Relaxed crystal structures

ScAlSe3 (R3m), relaxed in r2SCAN+rVV10:
{"group": "R3m", "cell": {"a": 3.86, "c": 28.256}, "sites": [["Sc", "3a", 0, 0, 0.7172], ["Al", "3a", 0, 0, 0.5236], ["Se", "3a", 0, 0, 0.0019], ["Se", "3a", 0, 0, 0.4416], ["Se", "3a", 0, 0, 0.2264]]}

AlIrSe3 (R3m), relaxed in r2SCAN+rVV10:
{"group": "R3m", "cell": {"a": 3.796, "c": 26.421}, "sites": [["Ir", "3a", 0, 0, 0.7122], ["Al", "3a", 0, 0, 0.5119], ["Se", "3a", 0, 0, -0.0022], ["Se", "3a", 0, 0, 0.4226], ["Se", "3a", 0, 0, 0.2182]]}

AlIrSe3 (R3m), relaxed in r2SCAN+rVV10:
{"group": "R3m", "cell": {"a": 3.778, "c": 26.784}, "sites": [["Ir", "3a", 0, 0, 0.381], ["Al", "3a", 0, 0, 0.8473], ["Se", "3a", 0, 0, 0.0006], ["Se", "3a", 0, 0, 0.7587], ["Se", "3a", 0, 0, 0.5536]]}

AlRhSe3 (R3m), relaxed in r2SCAN+rVV10:
{"group": "R3m", "cell": {"a": 3.767, "c": 26.72}, "sites": [["Rh", "3a", 0, 0, 0.7122], ["Al", "3a", 0, 0, 0.5117], ["Se", "3a", 0, 0, -0.002], ["Se", "3a", 0, 0, 0.4239], ["Se", "3a", 0, 0, 0.2184]]}

AlIrSe3 (Pnma), relaxed in r2SCAN+rVV10:
{"group": "Pnma", "cell": {"a": 9.996, "b": 3.782, "c": 12.292}, "sites": [["Al", "4c", 0.2314, 0.25, 0.203], ["Ir", "4c", 0.408, 0.25, 0.89], ["Se", "4c", 0.2627, 0.25, 0.3931], ["Se", "4c", 0.4114, 0.25, 0.68], ["Se", "4c", 0.4321, 0.25, 0.0907]]}

CoAlSe3 (R3m), relaxed in r2SCAN+rVV10:
{"group": "R3m", "cell": {"a": 3.648, "c": 26.969}, "sites": [["Co", "3a", 0, 0, 0.7102], ["Al", "3a", 0, 0, 0.5064], ["Se", "3a", 0, 0, -0.002], ["Se", "3a", 0, 0, 0.4192], ["Se", "3a", 0, 0, 0.2152]]}

GaWSe3 (P3), relaxed in r2SCAN+rVV10:
{"group": "P3", "cell": {"a": 6.569, "c": 36.916}, "sites": [["W", "1b", "1/3", "2/3", 0], ["W", "3d", 0.8345, 0.6662, 0], ["Se", "1c", "2/3", "1/3", 0.0454], ["Se", "3d", 0.1647, 0.3332, 0.0452], ["Se", "1c", "2/3", "1/3", 0.9546], ["Se", "3d", 0.1647, 0.3332, 0.9548], ["Se", "3d", 0.6668, 0.001, 0.1415], ["Ga", "3d", 0.3329, -0.0005, 0.1724], ["Ga", "3d", 0.3329, -0.0005, 0.2383], ["Se", "3d", 0.6668, 0.001, 0.2692], ["Se", "1c", "2/3", "1/3", 0.3653], ["Se", "3d", 0.1654, 0.3333, 0.3655], ["W", "1b", "1/3", "2/3", 0.4107], ["W", "3d", 0.8339, 0.6664, 0.4107], ["Se", "1c", "2/3", "1/3", 0.456], ["Se", "3d", 0.1661, 0.3332, 0.456], ["Se", "1b", "1/3", "2/3", 0.544], ["Se", "3d", 0.8328, 0.6668, 0.544], ["W", "1c", "2/3", "1/3", 0.5892], ["W", "3d", 0.1675, 0.3336, 0.5893], ["Se", "1b", "1/3", "2/3", 0.6347], ["Se", "3d", 0.832, 0.6667, 0.6345], ["Se", "3d", 0.666, -0.0006, 0.7308], ["Ga", "3d", 0.3331, 0, 0.7617], ["Ga", "3d", 0.3331, 0, 0.8276], ["Se", "3d", 0.6666, 0.0006, 0.8585]]}

GaWSe3 (P3), relaxed in r2SCAN+rVV10:
{"group": "P3", "cell": {"a": 6.569, "c": 36.909}, "sites": [["W", "1b", "1/3", "2/3", 0], ["W", "3d", 0.8337, 0.6675, 0], ["Se", "1c", "2/3", "1/3", 0.045], ["Se", "3d", 0.1668, 0.3336, 0.0454], ["Se", "1c", "2/3", "1/3", 0.955], ["Se", "3d", 0.1668, 0.3336, 0.9546], ["Se", "1a", 0, 0, 0.1407], ["Se", "1b", "1/3", "2/3", 0.1406], ["Se", "1c", "2/3", "1/3", 0.1428], ["Ga", "3d", 0.6665, -0.0041, 0.1723], ["Ga", "3d", 0.6665, -0.0041, 0.2382], ["Se", "1a", 0, 0, 0.2698], ["Se", "1b", "1/3", "2/3", 0.2699], ["Se", "1c", "2/3", "1/3", 0.2677], ["Se", "1c", "2/3", "1/3", 0.3655], ["Se", "3d", 0.1667, 0.3334, 0.3651], ["W", "1b", "1/3", "2/3", 0.4104], ["W", "3d", 0.8335, 0.667, 0.4105], ["Se", "1c", "2/3", "1/3", 0.4558], ["Se", "3d", 0.1668, 0.3335, 0.4557], ["Se", "1b", "1/3", "2/3", 0.5437], ["Se", "3d", 0.8333, 0.6665, 0.5438], ["W", "1c", "2/3", "1/3", 0.5891], ["W", "3d", 0.1664, 0.3329, 0.589], ["Se", "1b", "1/3", "2/3", 0.634], ["Se", "3d", 0.8333, 0.6666, 0.6344], ["Se", "1a", 0, 0, 0.7299], ["Se", "1b", "1/3", "2/3", 0.7313], ["Se", "1c", "2/3", "1/3", 0.7306], ["Ga", "3d", 0.669, 0.0007, 0.7615], ["Ga", "3d", 0.6683, -0.0007, 0.8274], ["Se", "1a", 0, 0, 0.8591], ["Se", "1b", "1/3", "2/3", 0.8584], ["Se", "1c", "2/3", "1/3", 0.8577]]}

GaIrSe3 (Pnma), relaxed in r2SCAN+rVV10:
{"group": "Pnma", "cell": {"a": 10.054, "b": 3.791, "c": 12.556}, "sites": [["Ga", "4c", 0.2404, 0.25, 0.2037], ["Ir", "4c", 0.4059, 0.25, 0.8927], ["Se", "4c", 0.2615, 0.25, 0.394], ["Se", "4c", 0.4079, 0.25, 0.6907], ["Se", "4c", 0.4356, 0.25, 0.0892]]}

GaIrSe3 (R3m), relaxed in r2SCAN+rVV10:
{"group": "R3m", "cell": {"a": 3.784, "c": 26.795}, "sites": [["Ir", "3a", 0, 0, 0.381], ["Ga", "3a", 0, 0, 0.8464], ["Se", "3a", 0, 0, 0.0001], ["Se", "3a", 0, 0, 0.757], ["Se", "3a", 0, 0, 0.554]]}

GaIrSe3 (R3m), relaxed in r2SCAN+D4:
{"group": "R3m", "cell": {"a": 3.786, "c": 26.884}, "sites": [["Ir", "3a", 0, 0, 0.381], ["Ga", "3a", 0, 0, 0.8458], ["Se", "3a", 0, 0, 0.0003], ["Se", "3a", 0, 0, 0.7568], ["Se", "3a", 0, 0, 0.5532]]}

GaIrSe3 (C2/m), relaxed in r2SCAN+rVV10:
{"group": "C2/m", "cell": {"a": 15.478, "b": 3.806, "c": 7.252, "beta": 99.93}, "sites": [["Ga", "4i", 0.0848, 0, 0.8349], ["Ir", "4i", 0.3338, 0, 0.6681], ["Se", "4i", 0.1885, 0, 0.1225], ["Se", "4i", 0.502, 0, 0.2667], ["Se", "4i", 0.8265, 0, 0.4386]]}

GaIrSe3 (P-3m1), relaxed in r2SCAN+rVV10:
{"group": "P-3m1", "cell": {"a": 3.803, "c": 17.613}, "sites": [["Ir", "2c", 0, 0, 0.1466], ["Ga", "2d", "1/3", "2/3", 0.6553], ["Se", "2d", "1/3", "2/3", 0.0743], ["Se", "2d", "1/3", "2/3", 0.7901], ["Se", "2d", "1/3", "2/3", 0.4075]]}
